Relaxed structures: Pnma NiSi(001) on Ia-3 Sc2O3(110)

4 cells of NiSi(001) on 1 of Sc2O3(110), with [1-20] along [1-1-1]; the film is strained by +4.5% and −3.7% in the plane and −1.4% along its normal. The learned potential PET-MAD placed the film on the substrate, for up to three pairs of terminations. DFT then relaxed up to 6 Å on each side of the interface, with the rest of the substrate held and the rest of the film rigid, and the same atoms of each slab alone.

The interface (40 Ni, 72 O, 48 Sc and 40 Si atoms), relaxed in r2SCAN+rVV10:
200
Lattice="8.5228 0 0 -2.8409 8.0354 0 0 0 48" pbc="T T F"
O 5.066 3.939 7.381
O 7.678 1.97 7.462
O 3.161 1.71 7.614
Sc 1.154 2.233 7.635
O 2.603 6.439 7.596
Sc 7.046 3.997 7.804
Sc 1.405 8.003 7.817
O 0.702 4.106 7.943
Sc 4.493 5.791 7.97
O -1.932 6.009 7.964
Sc 4.391 2.844 8.974
O 0.416 7.025 9.21
O 5.226 0.878 9.268
O 0.933 1.186 9.29
Sc 1.641 5.304 9.284
Sc 7.297 1.265 9.367
O 3.645 4.728 9.513
O 4.749 7.262 9.527
O 6.461 3.25 9.571
Sc -1.66 7.117 9.617
O 3.503 2.229 10.848
O 0.826 4.019 10.774
Sc 4.036 0.143 10.911
Sc 1.421 2.01 11.149
O 6.346 5.679 11.058
Sc 4.25 6.023 11.132
O 2.167 6.352 11.173
O 7.85 1.783 11.373
Sc -1.213 3.865 11.372
O -0.802 8.019 11.443
Sc 1.623 4.879 12.595
O 4.864 0.724 12.685
O 4.864 7.308 12.68
Sc 4.059 2.727 12.843
O 3.78 4.787 12.753
Sc -1.623 6.744 12.843
O 6.095 3.15 12.933
O 1.902 2.818 13.002
O -0.413 5.013 13.007
Sc 6.9 1.148 13.092
O 1.902 5.987 14.335
Sc 4.059 6.17 14.335
O -0.671 7.935 14.261
O -0.413 2.155 14.509
Sc 4.261 0 14.583
Sc -1.421 4.018 14.583
O 6.095 5.88 14.657
Sc 1.623 1.865 14.831
O 3.78 2.048 14.831
O 6.353 0.101 14.905
Sc -1.218 6.888 16.075
O 6.095 3.023 16.159
O -0.413 4.885 16.233
O 3.78 5.217 16.164
Sc 7.305 1.291 16.323
Sc 1.623 5.309 16.323
O 1.902 3.248 16.413
O 0.818 0.727 16.486
O 0.818 7.311 16.481
Sc 4.059 3.157 16.571
O 3.659 8.032 17.741
Sc 6.9 4.161 17.814
O -2.17 6.255 17.814
O 3.512 1.679 17.989
Sc 1.421 2.009 18.062
O -0.671 2.338 18.136
Sc 4.261 6.027 18.062
O 2.17 5.798 18.311
Sc 1.623 7.892 18.311
O 4.864 4.021 18.385
Sc 7.305 0.861 19.554
O 2.023 3.291 19.639
O -0.818 4.742 19.644
O 0.939 0.77 19.712
Sc 4.059 2.727 19.802
Sc -1.623 6.744 19.802
O 0.413 7.168 19.892
O 5.269 0.995 19.966
O 4.743 6.836 19.961
Sc 1.218 5.165 20.051
O 5.01 3.917 21.22
O 7.584 1.969 21.294
Sc 1.218 2.152 21.294
Sc 4.261 0 21.542
Sc -1.421 4.018 21.542
O 2.428 6.173 21.468
O 3.254 1.862 21.616
Sc 4.464 5.883 21.79
O -1.902 6.066 21.79
O 0.671 4.119 21.864
Sc 4.463 2.871 23.032
O 0.939 1.193 23.108
O 0.402 7.044 23.121
O 5.267 0.866 23.188
Sc 7.301 1.276 23.257
Sc 1.626 5.306 23.289
O 6.512 3.291 23.411
O 3.656 4.75 23.421
O 4.744 7.266 23.36
Sc -1.645 7.171 23.523
Sc 4.027 0.13 24.731
O 3.476 2.181 24.728
O 0.825 4.045 24.738
Sc 1.405 2.026 24.97
O 6.353 5.75 24.972
Sc 4.241 5.992 25.03
O 2.165 6.399 25.083
O 7.892 1.711 25.246
Sc -1.25 3.888 25.218
O 2.004 0.011 25.36
O 3.671 4.643 26.344
O 5.985 3.034 26.454
Sc 1.695 4.956 26.565
O 4.8 0.665 26.659
Sc 4.039 2.741 26.693
Sc -1.576 6.818 26.772
O 4.839 7.204 26.821
Sc 6.843 1.249 26.93
O 1.86 2.803 26.894
O -0.501 5.004 26.948
Si 1.443 8.007 28.165
Si 4.474 6.6 28.431
Si 1.619 2.307 28.5
Si -0.981 4.419 28.506
Ni 2.2 0.163 28.974
Ni 5.129 4.274 29.023
Ni 2.329 6.148 29.019
Ni -0.589 2.238 29.091
Ni 3.758 2.041 29.49
Ni -2.047 6.2 29.523
Ni 6.324 0.275 29.564
Ni 0.897 4.138 29.707
Si 3.146 4.282 30.046
Si 0.269 6.371 30.047
Si 0.184 0.365 30.054
Si 5.938 2.465 30.123
Si 2.716 0.795 31.13
Si 5.573 4.887 31.19
Si 2.695 6.863 31.161
Si -0.089 2.825 31.251
Ni 5.006 1.076 31.697
Ni 2.22 3.047 31.704
Ni -0.665 5.096 31.688
Ni 5.001 7.103 31.68
Ni 3.596 5.085 32.336
Ni 0.774 1.032 32.374
Ni 6.43 3.081 32.356
Ni 0.745 7.086 32.357
Si 6.966 0.814 32.872
Si 4.134 2.82 32.89
Si 1.296 4.821 32.853
Si -1.558 6.831 32.875
Si 4.541 0.387 33.892
Si 1.7 2.396 33.892
Si -1.141 4.405 33.892
Si 4.541 6.413 33.892
Ni 2.241 0.143 34.424
Ni -0.6 2.152 34.424
Ni 5.082 4.161 34.424
Ni 2.241 6.17 34.424
Ni 6.502 0.143 35.084
Ni 3.661 2.152 35.084
Ni 0.82 4.161 35.084
Ni -2.021 6.17 35.084
Si 0.281 0.386 35.617
Si 5.963 2.395 35.617
Si 3.122 4.404 35.617
Si 0.281 6.413 35.617
Si 2.71 0.807 36.625
Si -0.131 2.816 36.625
Si 5.551 4.825 36.625
Si 2.71 6.834 36.625
Ni 5.011 1.046 37.144
Ni 2.17 3.055 37.144
Ni -0.671 5.064 37.144
Ni 5.011 7.072 37.144
Ni 0.761 1.065 37.815
Ni 6.443 3.074 37.815
Ni 3.602 5.082 37.815
Ni 0.761 7.091 37.815
Si 6.997 0.842 38.256
Si 4.156 2.851 38.256
Si 1.315 4.86 38.256
Si -1.526 6.868 38.256
Si 4.554 0.402 39.409
Si 1.713 2.411 39.409
Si -1.128 4.42 39.409
Si 4.554 6.428 39.409
Ni 2.293 0.215 39.793
Ni -0.548 2.224 39.793
Ni 5.134 4.233 39.793
Ni 2.293 6.242 39.793
Ni 6.57 0.24 40.428
Ni 3.729 2.249 40.428
Ni 0.888 4.258 40.428
Ni -1.952 6.267 40.428
Si 0.29 0.394 40.671
Si 5.972 2.403 40.671
Si 3.131 4.411 40.671
Si 0.29 6.42 40.671

The strained slab of Pnma NiSi(001) alone (40 Ni and 40 Si atoms), relaxed in r2SCAN+rVV10:
80
Lattice="8.5228 0 0 -2.8409 8.0354 0 0 0 25.6" pbc="T T F"
Si 1.441 2.025 6.585
Si 4.587 6.474 7.049
Si 4.549 0.542 7.244
Si -0.992 4.462 7.243
Ni 2.367 0.117 7.312
Ni -0.667 2.262 7.312
Ni 5.186 4.292 7.317
Ni 2.331 6.311 7.317
Ni 3.39 2.378 7.734
Ni 1.125 3.98 7.735
Ni 6.561 0.234 7.987
Ni -1.953 6.255 7.987
Si 0.31 0.425 8.29
Si 5.829 2.428 8.318
Si 0.359 6.296 8.318
Si 3.209 4.524 8.412
Si 2.731 0.894 9.408
Si -0.055 2.863 9.409
Si 5.589 4.871 9.5
Si 2.743 6.884 9.5
Ni 5.006 1.074 9.918
Ni -0.643 5.068 9.918
Ni 5.046 7.122 9.927
Ni 2.198 3.095 9.961
Ni 0.772 1.077 10.587
Ni 6.466 3.056 10.586
Ni 3.605 5.083 10.633
Ni 0.739 7.106 10.586
Si 6.976 0.81 11.119
Si 4.148 2.818 11.133
Si 1.287 4.841 11.134
Si -1.548 6.838 11.119
Si 4.55 0.395 12.14
Si 1.709 2.404 12.14
Si -1.132 4.413 12.14
Si 4.55 6.421 12.14
Ni 2.249 0.151 12.672
Ni -0.592 2.16 12.672
Ni 5.09 4.169 12.672
Ni 2.249 6.178 12.672
Ni 6.51 0.151 13.332
Ni 3.67 2.16 13.332
Ni 0.828 4.169 13.332
Ni -2.012 6.178 13.332
Si 0.289 0.394 13.864
Si 5.971 2.403 13.864
Si 3.13 4.412 13.864
Si 0.289 6.421 13.864
Si 2.719 0.815 14.873
Si -0.122 2.824 14.873
Si 5.559 4.833 14.873
Si 2.719 6.842 14.873
Ni 5.019 1.054 15.391
Ni 2.178 3.063 15.391
Ni -0.663 5.072 15.391
Ni 5.019 7.08 15.391
Ni 0.77 1.073 16.063
Ni 6.452 3.082 16.063
Ni 3.611 5.09 16.063
Ni 0.77 7.099 16.063
Si 7.006 0.85 16.504
Si 4.165 2.859 16.504
Si 1.324 4.868 16.504
Si -1.517 6.876 16.504
Si 4.562 0.41 17.657
Si 1.722 2.419 17.657
Si -1.119 4.428 17.657
Si 4.562 6.436 17.657
Ni 2.302 0.223 18.041
Ni -0.539 2.232 18.041
Ni 5.143 4.241 18.041
Ni 2.302 6.25 18.041
Ni 6.579 0.248 18.676
Ni 3.738 2.257 18.676
Ni 0.897 4.266 18.676
Ni -1.944 6.275 18.676
Si 0.298 0.402 18.918
Si 5.98 2.411 18.918
Si 3.14 4.419 18.918
Si 0.298 6.428 18.918

The interface (40 Ni, 72 O, 48 Sc and 40 Si atoms), relaxed in r2SCAN+rVV10:
200
Lattice="8.5228 0 0 -2.8409 8.0354 0 0 0 48" pbc="T T F"
O 0.885 1.275 7.409
O 0.315 6.831 7.404
O 5.252 0.991 7.494
Sc 4.626 2.942 7.525
O 3.568 4.7 7.567
Sc 7.327 1.28 7.71
O 6.525 3.292 7.722
Sc 1.642 5.369 7.687
O 4.826 7.355 7.766
Sc -1.615 7.319 7.854
Sc 4.08 0.155 8.908
O 0.819 4.048 8.889
O 3.53 2.274 9.048
Sc 4.32 6.022 9.148
Sc 1.431 2.044 9.213
O 6.374 5.714 9.198
O 2.201 6.366 9.315
Sc -1.215 3.912 9.509
O 2.016 0.049 9.568
O -0.637 1.825 9.578
O 4.854 0.717 10.81
Sc 1.647 4.875 10.78
O 4.861 7.302 10.827
O 3.778 4.79 10.897
Sc 4.061 2.735 11.023
Sc -1.639 6.75 10.998
O 6.09 3.157 11.08
Sc 6.887 1.134 11.247
O 1.902 2.85 11.156
O -0.4 5.02 11.155
O -0.671 7.935 12.392
O 1.902 5.987 12.466
Sc 4.059 6.17 12.466
O -0.413 2.155 12.64
Sc 4.261 0 12.714
Sc -1.421 4.018 12.714
O 6.095 5.88 12.788
O 6.353 0.101 13.036
Sc 1.623 1.865 12.962
O 3.78 2.048 12.963
Sc -1.218 6.888 14.206
O 6.095 3.023 14.29
O 3.78 5.217 14.296
O -0.413 4.885 14.364
Sc 7.305 1.291 14.454
O 1.902 3.248 14.544
Sc 1.623 5.309 14.454
O 0.818 0.727 14.618
O 0.818 7.311 14.612
Sc 4.059 3.157 14.702
Sc 6.9 4.161 15.945
O -2.17 6.255 15.945
O 3.659 8.032 15.871
O 3.512 1.679 16.12
Sc 1.421 2.009 16.194
Sc 4.261 6.027 16.194
O -0.671 2.338 16.267
O 2.17 5.798 16.442
Sc 1.623 7.892 16.442
O 4.864 4.021 16.516
Sc 7.305 0.861 17.685
O 0.939 0.77 17.843
O 2.023 3.291 17.77
O -0.818 4.742 17.775
Sc 4.059 2.727 17.933
Sc -1.623 6.744 17.933
O 0.413 7.168 18.023
O 5.269 0.995 18.097
O 4.743 6.836 18.092
Sc 1.218 5.165 18.182
O 7.584 1.969 19.425
Sc 1.218 2.152 19.425
O 5.01 3.917 19.351
O 2.428 6.173 19.599
Sc 4.261 0 19.673
O 3.254 1.862 19.747
Sc -1.421 4.018 19.673
Sc 4.464 5.883 19.921
O -1.902 6.066 19.921
O 0.671 4.119 19.995
Sc 4.464 2.87 21.164
O 0.413 7.04 21.249
O 5.269 0.867 21.323
O 0.939 1.2 21.254
Sc 7.305 1.291 21.413
Sc 1.623 5.309 21.413
O 4.743 7.266 21.503
O 6.5 3.294 21.571
O 3.659 4.745 21.576
Sc -1.623 7.174 21.661
O 0.795 4.024 22.826
Sc 4.051 0.135 22.895
O 3.506 2.235 22.876
Sc 1.414 2.01 23.133
O 6.35 5.707 23.093
Sc 4.265 6.032 23.149
O 2.182 6.364 23.19
O 7.841 1.768 23.375
Sc -1.225 3.889 23.395
O -0.832 8.03 23.46
Sc 1.623 4.895 24.639
O 4.831 0.765 24.733
Sc 4.074 2.761 24.824
O 3.788 4.791 24.793
O 4.855 7.26 24.803
Sc -1.611 6.77 24.937
O 1.941 2.832 24.987
O 6.113 3.164 25.003
Sc 6.897 1.144 25.096
O -0.425 5.027 25.065
O 1.964 6.211 26.114
O 2.15 0.026 26.213
O -0.383 2.099 26.341
Sc 3.965 6.14 26.381
Sc -1.235 3.914 26.604
Sc 1.321 8.014 26.56
Sc 1.536 1.883 26.748
O 3.747 2.14 26.823
O 6.087 5.772 26.795
O 6.325 0.125 26.929
Si 1.041 4.493 28.333
Si 3.965 2.567 28.436
Si -2.096 6.228 28.404
Si 6.661 0.481 28.531
Ni 3.207 4.637 29.025
Ni 0.17 6.664 29.019
Ni 0.451 0.431 29.086
Ni 6.112 2.598 29.112
Ni 1.881 2.607 29.527
Ni -0.994 4.573 29.517
Ni 4.629 0.664 29.592
Ni 4.566 6.656 29.593
Si -0.373 2.35 30.004
Si 5.218 4.442 30.038
Si 2.248 6.449 29.965
Si 2.4 0.441 30.123
Si 2.752 3.961 31.14
Si 5.573 1.949 31.216
Si -0.117 5.923 31.16
Si 5.543 7.944 31.224
Ni 0.453 3.701 31.646
Ni 3.255 7.719 31.65
Ni 3.294 1.726 31.699
Ni 6.12 5.721 31.674
Ni 7.544 1.718 32.337
Ni 1.859 5.719 32.307
Ni -0.969 7.735 32.334
Ni 4.707 3.743 32.35
Si 1.333 1.968 32.858
Si 7.027 3.976 32.852
Si 4.164 5.994 32.85
Si 1.339 7.986 32.857
Si 6.601 0.376 33.87
Si 3.76 2.385 33.87
Si 0.919 4.394 33.87
Si -1.921 6.403 33.87
Ni 0.382 0.617 34.403
Ni 6.064 2.626 34.403
Ni 3.223 4.635 34.403
Ni 0.382 6.644 34.403
Ni 4.644 0.618 35.062
Ni 1.803 2.627 35.062
Ni -1.038 4.635 35.062
Ni 4.644 6.644 35.062
Si 2.341 0.376 35.595
Si -0.5 2.384 35.595
Si 5.182 4.393 35.595
Si 2.341 6.402 35.595
Si 5.595 1.962 36.603
Si 2.754 3.971 36.603
Si -0.087 5.98 36.603
Si 5.595 7.989 36.603
Ni 3.296 1.723 37.122
Ni 0.455 3.732 37.122
Ni 6.136 5.74 37.122
Ni 3.296 7.749 37.122
Ni 7.543 1.705 37.793
Ni 4.702 3.714 37.793
Ni 1.861 5.723 37.793
Ni -0.98 7.732 37.793
Si 1.309 1.927 38.234
Si 6.991 3.936 38.234
Si 4.15 5.944 38.234
Si 1.309 7.953 38.234
Si 6.591 0.359 39.387
Si 3.75 2.368 39.387
Si 0.909 4.377 39.387
Si -1.931 6.386 39.387
Ni 0.332 0.544 39.772
Ni 6.014 2.553 39.772
Ni 3.173 4.562 39.772
Ni 0.332 6.571 39.772
Ni 4.575 0.521 40.406
Ni 1.734 2.53 40.406
Ni -1.107 4.538 40.406
Ni 4.575 6.547 40.406
Si 2.337 0.364 40.649
Si -0.504 2.373 40.649
Si 5.178 4.382 40.649
Si 2.337 6.391 40.649
